Relaxed structures: R-3m PtCoO2(01-12) on Pm-3m BaMoO3(110)

4 cells of PtCoO2(01-12) on 3 of BaMoO3(110), with [2-1-10] along [1-10]; the film is strained by +1.2% and −1.8% in the plane and +0.6% along its normal. The learned potential PET-MAD placed the film on the substrate, for up to three pairs of terminations. DFT then relaxed up to 6 Å on each side of the interface, with the rest of the substrate held and the rest of the film rigid, and the same atoms of each slab alone.

The interface (15 Ba, 20 Co, 15 Mo, 85 O and 20 Pt atoms), relaxed in r2SCAN+rVV10:
155
Lattice="0 5.6992 0 -12.0898 0 0 0 0 40.32" pbc="T T F"
O -10.072 4.242 7.338
O -6.042 4.242 7.338
O -2.012 4.242 7.338
Ba -8.063 0.063 8.571
Ba -4.033 0.063 8.571
Ba -0.003 0.063 8.571
Mo -10.078 3.025 8.633
Mo -6.048 3.025 8.633
Mo -2.018 3.025 8.633
O -8.059 2.864 8.674
O -4.029 2.864 8.674
O 0 2.864 8.674
O -10.075 1.383 10.004
O -6.045 1.383 10.004
O -2.015 1.383 10.004
O -10.075 4.202 10.163
O -6.045 4.202 10.163
O -2.015 4.202 10.163
Mo -10.076 0.004 11.486
O -8.061 0.003 11.466
Mo -6.046 0.004 11.486
O -4.031 0.003 11.466
Mo -2.016 0.004 11.486
O -0.001 0.003 11.466
Ba -8.064 2.821 11.507
Ba -4.034 2.821 11.507
Ba -0.004 2.821 11.507
O -10.075 1.425 12.921
O -6.045 1.425 12.921
O -2.015 1.425 12.921
O -10.075 4.274 12.921
O -6.045 4.274 12.921
O -2.015 4.274 12.921
Ba -8.06 0 14.346
Ba -4.03 0 14.346
Ba 0 0 14.346
Mo -10.075 2.85 14.346
O -8.06 2.85 14.346
Mo -6.045 2.85 14.346
O -4.03 2.85 14.346
Mo -2.015 2.85 14.346
O 0 2.85 14.346
O -10.071 4.296 15.697
O -10.078 1.443 15.757
O -6.023 1.433 15.788
O -2.032 1.44 15.79
O -6.035 4.288 15.753
O -2.025 4.287 15.753
Mo -10.081 0.006 17.14
O -8.054 0.023 17.173
Mo -6.022 0.006 17.216
O -4.026 0.001 17.227
Mo -2.024 0.018 17.212
O -0.005 0.006 17.169
Ba -8.022 2.849 17.178
Ba -0.016 2.846 17.159
Ba -4.04 2.858 17.216
O -10.062 4.138 18.38
O -10.119 1.337 18.598
O -6.081 4.206 18.57
O -1.987 4.253 18.584
O -5.945 1.382 18.713
O -2.067 1.418 18.707
O -8.165 2.666 19.826
O -12.009 2.781 19.847
Ba -8.067 0.099 19.961
Mo -1.974 2.93 20.042
Mo -10.068 2.96 19.955
Ba -12.047 0.052 20.072
Mo -5.992 2.888 20.144
O -4.032 2.951 20.053
Ba -4.067 0.034 20.213
O -9.943 4.432 20.939
O -6.746 4.143 21.22
O -1.561 4.053 21.412
O -5.385 2.498 22.322
O -11.502 2.53 22.526
O -11.513 5.459 22.61
O -5.327 5.463 22.58
Co -6.467 1.157 23.005
Pt -3.495 2.504 23.044
Co -6.443 4.009 23.012
Co -0.487 1.17 23.137
Pt -9.594 2.512 23.069
Co -0.517 3.995 23.068
Pt -9.614 5.407 23.183
Pt -3.498 5.421 23.268
O -7.628 2.567 23.536
O -7.623 5.409 23.582
O -1.619 2.567 23.665
O -1.589 5.419 23.699
O -6.016 1.135 24.892
O -12.052 3.967 24.894
O -6.014 3.963 24.873
O -12.055 1.13 24.955
Co -7.135 2.551 25.397
Co -7.123 5.398 25.41
Pt -10.15 1.123 25.473
Pt -4.13 1.147 25.49
Co -1.089 2.554 25.457
Pt -4.122 3.948 25.465
Pt -10.153 3.954 25.46
Co -1.075 5.396 25.466
O -8.24 1.122 25.979
O -2.209 1.128 26.007
O -8.244 3.972 25.978
O -2.207 3.971 25.996
O -6.614 2.544 27.248
O -0.566 2.545 27.274
O -6.613 5.391 27.255
O -0.566 5.39 27.283
Co -7.729 1.118 27.804
Co -1.684 1.118 27.804
Pt -10.752 2.542 27.803
Pt -4.707 2.542 27.803
Co -7.729 3.968 27.804
Co -1.684 3.968 27.804
Pt -10.752 5.391 27.803
Pt -4.707 5.391 27.803
O -8.841 2.542 28.339
O -2.797 2.542 28.339
O -8.841 5.392 28.339
O -2.797 5.392 28.339
O -7.204 1.117 29.608
O -1.159 1.117 29.608
O -7.204 3.966 29.608
O -1.159 3.966 29.608
Pt -11.336 1.116 30.119
Pt -5.291 1.116 30.119
Pt -11.336 3.965 30.119
Pt -5.291 3.965 30.119
Co -8.31 2.541 30.162
Co -2.265 2.541 30.162
Co -8.31 5.39 30.162
Co -2.265 5.39 30.162
O -9.424 1.116 30.681
O -3.379 1.116 30.681
O -9.424 3.966 30.681
O -3.379 3.966 30.681
O -7.802 2.54 31.993
O -1.757 2.54 31.993
O -7.802 5.39 31.993
O -1.757 5.39 31.993
Pt -11.898 2.542 32.431
Pt -5.854 2.542 32.431
Pt -11.898 5.392 32.431
Pt -5.854 5.392 32.431
Co -8.992 1.113 32.481
Co -2.947 1.113 32.481
Co -8.992 3.963 32.481
Co -2.947 3.963 32.481
O -10.039 2.538 33.015
O -3.994 2.538 33.015
O -10.039 5.388 33.015
O -3.994 5.388 33.015

The strained slab of R-3m PtCoO2(01-12) alone (20 Co, 40 O and 20 Pt atoms), relaxed in r2SCAN+rVV10:
80
Lattice="0 5.6992 0 -12.0898 0 0 0 0 24" pbc="T T F"
O -11.405 2.477 6.765
O -5.36 2.477 6.765
O -11.405 5.327 6.765
O -5.361 5.327 6.765
Co -6.403 1.053 7.303
Co -0.358 1.052 7.303
Co -6.403 3.902 7.303
Co -0.358 3.902 7.303
Pt -9.541 2.477 7.351
Pt -3.496 2.478 7.351
Pt -9.541 5.327 7.351
Pt -3.496 5.327 7.351
O -7.592 2.477 7.803
O -1.546 2.477 7.803
O -7.591 5.327 7.803
O -1.547 5.327 7.803
O -12.03 1.053 9.116
O -5.985 1.052 9.116
O -12.03 3.902 9.116
O -5.985 3.902 9.116
Co -7.105 2.477 9.628
Co -1.061 2.477 9.628
Co -7.106 5.327 9.628
Co -1.06 5.327 9.628
Pt -10.13 1.052 9.668
Pt -4.086 1.052 9.668
Pt -10.13 3.902 9.668
Pt -4.086 3.902 9.668
O -8.223 1.053 10.185
O -2.178 1.052 10.185
O -8.223 3.902 10.185
O -2.178 3.902 10.185
O -6.59 2.477 11.462
O -0.545 2.477 11.462
O -6.59 5.327 11.462
O -0.545 5.327 11.462
Co -7.706 1.052 12.002
Co -1.661 1.052 12.002
Pt -10.729 2.476 12.001
Pt -4.684 2.476 12.001
Co -7.706 3.902 12.002
Co -1.661 3.902 12.002
Pt -10.729 5.325 12.001
Pt -4.684 5.325 12.001
O -8.818 2.477 12.537
O -2.773 2.477 12.537
O -8.818 5.326 12.537
O -2.773 5.326 12.537
O -7.181 1.051 13.805
O -1.136 1.051 13.805
O -7.181 3.901 13.805
O -1.136 3.901 13.805
Pt -11.313 1.05 14.317
Pt -5.268 1.05 14.317
Pt -11.313 3.9 14.317
Pt -5.268 3.9 14.317
Co -8.287 2.475 14.36
Co -2.242 2.475 14.36
Co -8.287 5.325 14.36
Co -2.242 5.325 14.36
O -9.4 1.05 14.878
O -3.356 1.05 14.878
O -9.4 3.9 14.878
O -3.356 3.9 14.878
O -7.779 2.474 16.191
O -1.734 2.474 16.191
O -7.779 5.324 16.191
O -1.734 5.324 16.191
Pt -11.875 2.477 16.628
Pt -5.83 2.477 16.628
Pt -11.875 5.327 16.628
Pt -5.83 5.327 16.628
Co -8.969 1.048 16.679
Co -2.924 1.048 16.679
Co -8.969 3.897 16.679
Co -2.924 3.897 16.679
O -10.016 2.473 17.213
O -3.971 2.473 17.213
O -10.016 5.322 17.213
O -3.971 5.322 17.213
